Relaxed point defects in GeN2 (Pa-3)

Each is one defect in a periodic cell, named by the atoms that it adds and removes. Nearby atoms may have rearranged, and its site needn't be the most stable one. Unless it was free, the lattice is the bulk crystal's, which may come from another functional.

Pd in place of one Ge atom (Ge35N72Pd, charge -2), relaxed in r2SCAN:
108
Lattice="0 -4.6783 -9.3565 -9.3565 0 4.6783 -4.6783 9.3565 0" pbc="T T T"
N -2.758 -2.766 -7.438
N -4.258 -0.425 -7.435
N -4.172 4.165 -7.173
Ge -4.676 -2.347 -7.017
Ge -2.335 -0.005 -7.028
Ge -4.657 2.351 -6.994
Ge -6.989 4.666 -7.031
N -5.096 -4.262 -6.603
N -6.597 -1.913 -6.607
N -1.92 -1.929 -6.601
N -5.095 0.414 -6.597
N -6.594 2.747 -6.59
N -5.071 5.063 -6.525
N -7.379 -4.246 -5.118
N -8.947 -1.907 -5.103
N -4.257 -1.924 -5.098
N -7.43 0.417 -5.098
N -2.765 0.413 -5.116
N -4.264 2.731 -5.057
N -8.929 2.751 -5.101
N -7.433 5.093 -5.096
Ge -7.03 -2.363 -4.684
Ge -2.329 -2.34 -4.684
Ge -9.353 -0.009 -4.683
Ge -4.677 -0.009 -4.678
Ge -7.01 2.335 -4.676
Ge -11.707 2.352 -4.678
Ge -9.353 4.679 -4.679
Ge -4.673 4.678 -4.654
N -5.093 -2.757 -4.257
N -9.792 -2.718 -4.254
N -11.276 -0.424 -4.263
N -6.597 -0.432 -4.265
N -1.932 -0.438 -4.292
N -9.771 1.916 -4.266
N -11.245 4.264 -4.269
N -5.101 1.899 -4.224
N -6.606 4.253 -4.246
N -5.093 6.61 -4.243
N -7.433 -2.769 -2.761
N -8.929 -0.425 -2.764
N -4.256 -0.422 -2.759
N -12.096 1.911 -2.759
N -7.432 1.918 -2.761
N -2.776 1.93 -2.763
N -8.929 4.266 -2.758
N -7.43 6.602 -2.757
N -4.261 4.258 -2.749
Ge -9.355 -2.376 -2.357
Ge -2.315 0.014 -2.357
Ge -9.352 2.342 -2.35
Ge -7.016 -0.009 -2.345
Ge -4.677 2.332 -2.33
Ge -11.716 4.661 -2.324
Ge -7.014 4.684 -2.335
Ge -9.354 7.015 -2.341
Ge -4.676 7.05 -2.323
N -6.6 -1.927 -1.924
N -9.768 0.415 -1.934
N -5.102 0.408 -1.922
N -11.254 2.744 -1.918
N -6.598 2.757 -1.92
N -1.934 2.763 -1.922
N -9.774 5.097 -1.921
N -5.101 5.098 -1.919
N -6.597 7.444 -1.919
N -8.929 2.775 -0.457
N -8.936 -1.935 -0.438
N -7.424 0.422 -0.435
N -2.785 0.41 -0.412
N -4.259 2.758 -0.415
N -12.098 5.112 -0.389
N -7.433 5.107 -0.416
N -2.754 5.098 -0.418
N -8.937 7.432 -0.423
N -4.237 7.392 -0.427
Ge -9.358 -0.003 -0.028
Ge -4.677 -0.005 0
Ge -11.693 2.337 -0.001
Ge -7.02 2.34 -0.004
Ge -2.323 2.322 -0.003
Ge -9.352 4.683 -0.002
Ge -4.678 4.683 0.002
Ge -11.7 7.014 0.004
Ge -7 7.037 0.003
N -6.597 -0.418 0.415
N -9.766 1.944 0.377
N -5.101 1.923 0.42
N -11.265 4.262 0.435
N -6.6 4.257 0.417
N -9.773 6.599 0.417
N -5.082 6.582 0.422
N -6.651 8.92 0.437
N -8.958 -0.389 1.844
N -7.436 1.928 1.91
N -8.935 4.261 1.917
N -12.111 6.603 1.921
N -7.433 6.588 1.927
N -8.933 8.936 1.923
Ge -9.373 2.324 2.313
Ge -11.695 4.68 2.347
Ge -7.015 4.676 2.337
Ge -9.354 7.022 2.337
Ge -7.04 0.008 2.351
N -9.858 0.51 2.492
N -9.773 5.1 2.754
N -11.273 7.441 2.757
Pd -14.032 9.355 4.677

Pd in place of one Ge atom (Ge35N72Pd), loosely relaxed in r2SCAN:
108
Lattice="0 -4.6783 -9.3565 -9.3565 0 4.6783 -4.6783 9.3565 0" pbc="T T T"
N -2.757 -2.759 -7.435
N -4.258 -0.423 -7.436
N -4.256 4.25 -7.385
Ge -4.677 -2.342 -7.016
Ge -2.339 -0.001 -7.019
Ge -4.679 2.331 -7.014
Ge -7.018 4.677 -7.012
N -5.093 -4.261 -6.599
N -6.595 -1.919 -6.6
N -1.92 -1.92 -6.596
N -5.096 0.414 -6.598
N -6.599 2.754 -6.597
N -5.095 5.094 -6.579
N -7.385 -4.258 -5.107
N -8.938 -1.902 -5.099
N -4.256 -1.922 -5.097
N -7.436 0.419 -5.098
N -2.76 0.418 -5.099
N -8.934 2.758 -5.099
N -4.258 2.753 -5.092
N -7.43 5.096 -5.094
Pd -9.356 -4.675 -4.677
Ge -7.015 -2.335 -4.677
Ge -2.338 -2.34 -4.679
Ge -9.356 0.009 -4.678
Ge -4.678 -0.003 -4.679
Ge -11.69 2.338 -4.677
Ge -7.014 2.336 -4.679
Ge -2.338 2.338 -4.679
Ge -9.343 4.679 -4.68
Ge -4.673 4.673 -4.668
N -5.093 -2.759 -4.257
N -9.785 -2.706 -4.259
N -11.275 -0.418 -4.259
N -6.597 -0.419 -4.259
N -1.92 -0.422 -4.263
N -9.772 1.923 -4.26
N -5.097 1.916 -4.256
N -11.255 4.259 -4.261
N -6.594 4.254 -4.257
N -5.096 6.595 -4.263
N -7.435 -2.76 -2.76
N -8.935 -0.418 -2.759
N -4.259 -0.422 -2.76
N -12.11 1.92 -2.758
N -7.434 1.919 -2.759
N -2.76 1.92 -2.761
N -8.934 4.259 -2.757
N -4.258 4.255 -2.755
N -7.434 6.596 -2.758
Ge -9.353 -2.34 -2.339
Ge -7.017 -0.001 -2.341
Ge -2.342 -0.004 -2.341
Ge -9.353 2.339 -2.339
Ge -4.679 2.334 -2.339
Ge -11.69 4.68 -2.338
Ge -7.015 4.675 -2.338
Ge -9.356 7.016 -2.339
Ge -4.678 7.014 -2.345
N -6.599 -1.922 -1.921
N -9.775 0.419 -1.923
N -5.098 0.415 -1.923
N -11.272 2.756 -1.918
N -6.597 2.756 -1.92
N -1.922 2.756 -1.921
N -9.772 5.096 -1.92
N -5.097 5.092 -1.919
N -6.597 7.435 -1.92
N -8.938 -1.922 -0.421
N -7.437 0.419 -0.422
N -2.776 0.417 -0.419
N -8.936 2.758 -0.421
N -4.262 2.755 -0.419
N -12.112 5.097 -0.415
N -7.437 5.094 -0.42
N -2.759 5.095 -0.42
N -8.941 7.433 -0.42
N -4.25 7.385 -0.424
Ge -9.357 -0.001 -0.011
Ge -4.689 -0.003 0
Ge -7.019 2.337 -0.001
Ge -2.345 2.34 -0.003
Ge -9.356 4.677 0.001
Ge -4.678 4.667 0.001
Ge -11.696 7.016 -0.001
Ge -7.02 7.011 -0.002
N -6.6 -0.422 0.416
N -9.775 1.919 0.413
N -5.099 1.918 0.419
N -11.273 4.256 0.421
N -6.599 4.255 0.419
N -9.778 6.595 0.418
N -5.096 6.581 0.418
N -6.647 8.932 0.428
N -8.939 -0.417 1.902
N -7.433 1.921 1.919
N -8.937 4.262 1.92
N -12.112 6.594 1.917
N -7.437 6.594 1.921
N -8.938 8.936 1.918
Ge -7.014 -0.003 2.332
Ge -9.353 2.345 2.335
Ge -11.694 4.676 2.341
Ge -7.016 4.677 2.339
Ge -9.355 7.018 2.336
N -9.778 0.427 2.709
N -9.775 5.1 2.758
N -11.276 7.434 2.756

Pd in place of one Ge atom (Ge35N72Pd, charge -1, atomic moments summing to 0.9 μB), loosely relaxed in r2SCAN:
108
Lattice="0 -4.6783 -9.3565 -9.3565 0 4.6783 -4.6783 9.3565 0" pbc="T T T"
N -2.756 -2.762 -7.436
N -4.256 -0.42 -7.435
N -4.214 4.211 -7.288
Ge -4.675 -2.34 -7.017
Ge -2.336 -0.002 -7.023
Ge -4.664 2.347 -7.004
Ge -7.003 4.673 -7.021
N -5.091 -4.258 -6.602
N -6.595 -1.914 -6.608
N -1.918 -1.923 -6.599
N -5.093 0.419 -6.597
N -6.595 2.751 -6.593
N -5.083 5.082 -6.546
N -7.366 -4.246 -5.119
N -8.939 -1.901 -5.103
N -4.253 -1.921 -5.097
N -7.43 0.419 -5.1
N -2.759 0.418 -5.107
N -4.258 2.744 -5.075
N -8.927 2.758 -5.102
N -7.43 5.096 -5.096
Ge -7.016 -2.347 -4.684
Ge -2.332 -2.338 -4.681
Ge -9.353 0.005 -4.682
Ge -4.674 -0.004 -4.68
Ge -11.692 2.346 -4.677
Ge -7.011 2.338 -4.678
Pd -14.029 4.672 -4.678
Ge -9.344 4.681 -4.679
Ge -4.672 4.679 -4.66
N -5.089 -2.756 -4.256
N -9.786 -2.708 -4.256
N -11.273 -0.42 -4.261
N -6.594 -0.423 -4.263
N -1.922 -0.427 -4.278
N -9.768 1.923 -4.264
N -11.242 4.263 -4.264
N -6.598 4.256 -4.252
N -5.093 6.604 -4.253
N -5.098 1.91 -4.242
N -7.433 -2.765 -2.763
N -8.929 -0.422 -2.764
N -4.255 -0.42 -2.761
N -12.101 1.914 -2.759
N -7.432 1.92 -2.761
N -2.766 1.928 -2.762
N -8.929 4.262 -2.757
N -4.259 4.259 -2.752
N -7.429 6.601 -2.758
Ge -2.324 0.008 -2.35
Ge -9.353 -2.357 -2.345
Ge -7.013 -0.004 -2.344
Ge -9.352 2.34 -2.346
Ge -4.676 2.336 -2.336
Ge -11.703 4.667 -2.33
Ge -7.014 4.681 -2.339
Ge -9.352 7.017 -2.339
Ge -4.674 7.032 -2.338
N -6.597 -1.925 -1.925
N -9.769 0.416 -1.931
N -5.098 0.414 -1.925
N -11.26 2.748 -1.918
N -6.595 2.758 -1.921
N -1.926 2.763 -1.922
N -9.772 5.097 -1.921
N -5.097 5.097 -1.918
N -6.594 7.442 -1.92
N -8.933 -1.928 -0.429
N -7.429 0.42 -0.432
N -2.784 0.415 -0.417
N -8.929 2.766 -0.439
N -4.257 2.756 -0.419
N -12.103 5.104 -0.403
N -7.433 5.099 -0.42
N -2.753 5.097 -0.42
N -8.938 7.431 -0.421
N -4.239 7.382 -0.428
Ge -9.353 -0.003 -0.023
Ge -4.682 -0.004 -0.003
Ge -11.692 2.34 -0.001
Ge -7.016 2.337 -0.005
Ge -2.333 2.331 -0.002
Ge -9.353 4.68 -0.003
Ge -4.675 4.674 0.002
Ge -11.695 7.015 0
Ge -7.008 7.025 0.002
N -6.596 -0.42 0.412
N -9.77 1.931 0.393
N -5.097 1.921 0.419
N -11.266 4.26 0.428
N -6.597 4.256 0.416
N -9.774 6.596 0.418
N -5.088 6.578 0.421
N -6.66 8.926 0.436
N -8.943 -0.405 1.864
N -7.433 1.927 1.91
N -8.934 4.26 1.916
N -12.108 6.602 1.918
N -7.434 6.592 1.925
N -8.934 8.937 1.92
Ge -7.023 0.005 2.338
Ge -9.363 2.33 2.321
Ge -11.693 4.68 2.342
Ge -7.012 4.678 2.336
Ge -9.352 7.021 2.337
N -9.813 0.466 2.607
N -9.771 5.099 2.753
N -11.271 7.44 2.755
